Relaxed surfaces of SrCsBr3 (Pnma)

Miller indices refer to the conventional cell with roughly a = 8.4 Å, b = 11.9 Å, c = 8.2 Å. A slab's termination, or an adsorbate's site, needn't be the most stable one. Unless it was free, the lattice is the bulk crystal's, which may come from another functional.

A (010) slab (12 Br, 4 Cs and 4 Sr atoms), relaxed in r2SCAN with the first 10 atoms held:
20
Lattice="8.1988 0 0 0 8.4791 0 0 0 25.7068" pbc="T T F"
Br 4.704 0.123 11.602
Cs 3.965 3.751 11.602
Br 7.594 4.363 11.602
Cs 0.135 7.99 11.602
Br 1.653 1.732 14.105
Br 2.447 5.972 14.105
Sr 4.099 0 14.559
Sr 0 4.24 14.559
Br 5.752 2.507 15.014
Br 6.546 6.747 15.014
Br 5.715 2.481 8.214
Br 6.583 6.72 8.214
Sr 8.126 4.183 8.703
Sr 4.172 8.423 8.703
Br 1.761 1.787 9.085
Br 2.339 6.027 9.085
Cs 0.071 0.495 17.251
Cs 4.028 4.735 17.251
Br 0.474 4.102 17.516
Br 3.626 8.342 17.516

A (100) slab (24 Br, 8 Cs and 8 Sr atoms), relaxed in r2SCAN:
40
Lattice="8.1988 0 0 0 11.8295 0 0 0 32.5633" pbc="T T F"
Br 5.525 6.046 8.523
Br 5.525 11.699 8.523
Br 0.636 8.872 9.568
Cs 4.326 2.957 9.893
Br 8.13 2.957 9.877
Sr 8.042 6.006 9.969
Sr 8.042 11.738 9.969
Cs 4.24 8.872 10.328
Br 2.402 0.311 11.624
Br 2.402 5.604 11.624
Br 6.616 6.305 12.575
Br 6.616 11.439 12.575
Cs 0.181 2.957 13.618
Br 3.497 8.872 14.045
Br 4.624 2.957 14.11
Sr 4.049 5.933 14.148
Sr 4.049 11.811 14.148
Cs 8.073 8.872 14.747
Br 1.607 0.435 15.886
Br 1.607 5.48 15.886
Br 5.706 6.349 16.677
Br 5.706 11.395 16.677
Cs 3.974 2.957 17.816
Sr 8.149 0.019 18.415
Sr 8.149 5.896 18.415
Br 7.596 2.957 18.519
Br 0.525 8.872 18.453
Cs 4.28 8.872 18.946
Br 2.517 0.391 19.989
Br 2.517 5.524 19.989
Br 6.501 6.225 20.939
Br 6.501 11.519 20.939
Cs 0.14 2.957 22.236
Sr 3.943 0.091 22.594
Sr 3.943 5.823 22.594
Cs 0.226 8.872 22.67
Br 4.031 8.872 22.686
Br 4.735 2.957 22.996
Br 1.426 0.131 24.041
Br 1.426 5.784 24.041

A (101) slab (24 Br, 8 Cs and 8 Sr atoms), relaxed in r2SCAN with the first 20 atoms held:
40
Lattice="11.8295 0 0 0 11.7947 0 0 0 26.2122" pbc="T T F"
Br 6.369 5.603 11.019
Br 11.375 5.603 11.019
Br 2.957 8.217 11.053
Br 8.872 2.143 11.225
Sr 0 2.651 11.574
Sr 5.915 2.651 11.574
Sr 0 8.549 11.574
Sr 5.915 8.549 11.574
Br 2.957 3.16 11.923
Br 8.872 8.88 12.094
Br 0.455 11.495 12.128
Br 5.46 11.495 12.128
Cs 8.872 5.759 14.084
Cs 8.872 0.049 14.278
Br 6.369 3.107 14.537
Br 11.375 3.107 14.537
Br 0.455 7.895 14.505
Br 5.46 7.895 14.505
Cs 2.957 10.953 14.764
Cs 2.957 5.243 14.957
Br 0.445 2.279 8.636
Br 5.47 2.279 8.636
Cs 8.872 6.47 8.632
Br 6.329 9.049 8.63
Br 11.416 9.049 8.63
Cs 8.872 11.617 8.63
Cs 2.957 5.094 8.974
Cs 2.957 11.459 9.219
Br 6.164 11.311 16.889
Br 11.58 11.311 16.889
Br 2.957 2.142 17.082
Br 8.872 8.014 17.138
Sr 5.964 2.502 17.412
Sr 11.78 2.502 17.412
Sr 0.02 8.325 17.398
Sr 5.895 8.325 17.398
Br 0.463 5.408 17.943
Br 5.452 5.408 17.943
Br 2.957 8.826 17.853
Br 8.872 2.528 18.076

A (001) slab (24 Br, 8 Cs and 8 Sr atoms), relaxed in r2SCAN:
40
Lattice="8.4791 0 0 0 11.8295 0 0 0 31.9838" pbc="T T F"
Br 5.884 6.097 8.392
Br 5.884 11.648 8.392
Br 0.07 2.957 9.581
Cs 4.735 2.957 9.833
Cs 4.209 8.872 9.901
Sr 8.322 5.919 9.97
Sr 8.322 11.825 9.97
Br 0.394 8.872 10.267
Br 2.564 0.338 11.371
Br 2.564 5.577 11.371
Br 6.792 0.285 12.494
Br 6.792 5.629 12.494
Br 4.294 8.872 13.56
Cs 0.457 2.957 13.783
Sr 4.139 0.014 13.951
Sr 4.139 5.9 13.951
Cs 7.959 8.872 14.128
Br 4.079 2.957 14.503
Br 1.584 6.265 15.523
Br 1.584 11.479 15.523
Br 5.823 6.265 16.461
Br 5.823 11.479 16.461
Br 8.318 2.957 17.481
Cs 3.719 8.872 17.856
Sr 8.379 0.014 18.033
Sr 8.379 5.9 18.033
Cs 4.696 2.957 18.201
Br 0.054 8.872 18.424
Br 2.553 0.285 19.489
Br 2.553 5.629 19.489
Br 6.804 0.338 20.612
Br 6.804 5.577 20.612
Br 4.634 8.872 21.717
Sr 4.083 5.919 22.014
Sr 4.083 11.825 22.014
Cs 8.449 8.872 22.083
Cs 0.495 2.957 22.151
Br 4.309 2.957 22.403
Br 1.645 6.097 23.592
Br 1.645 11.648 23.592
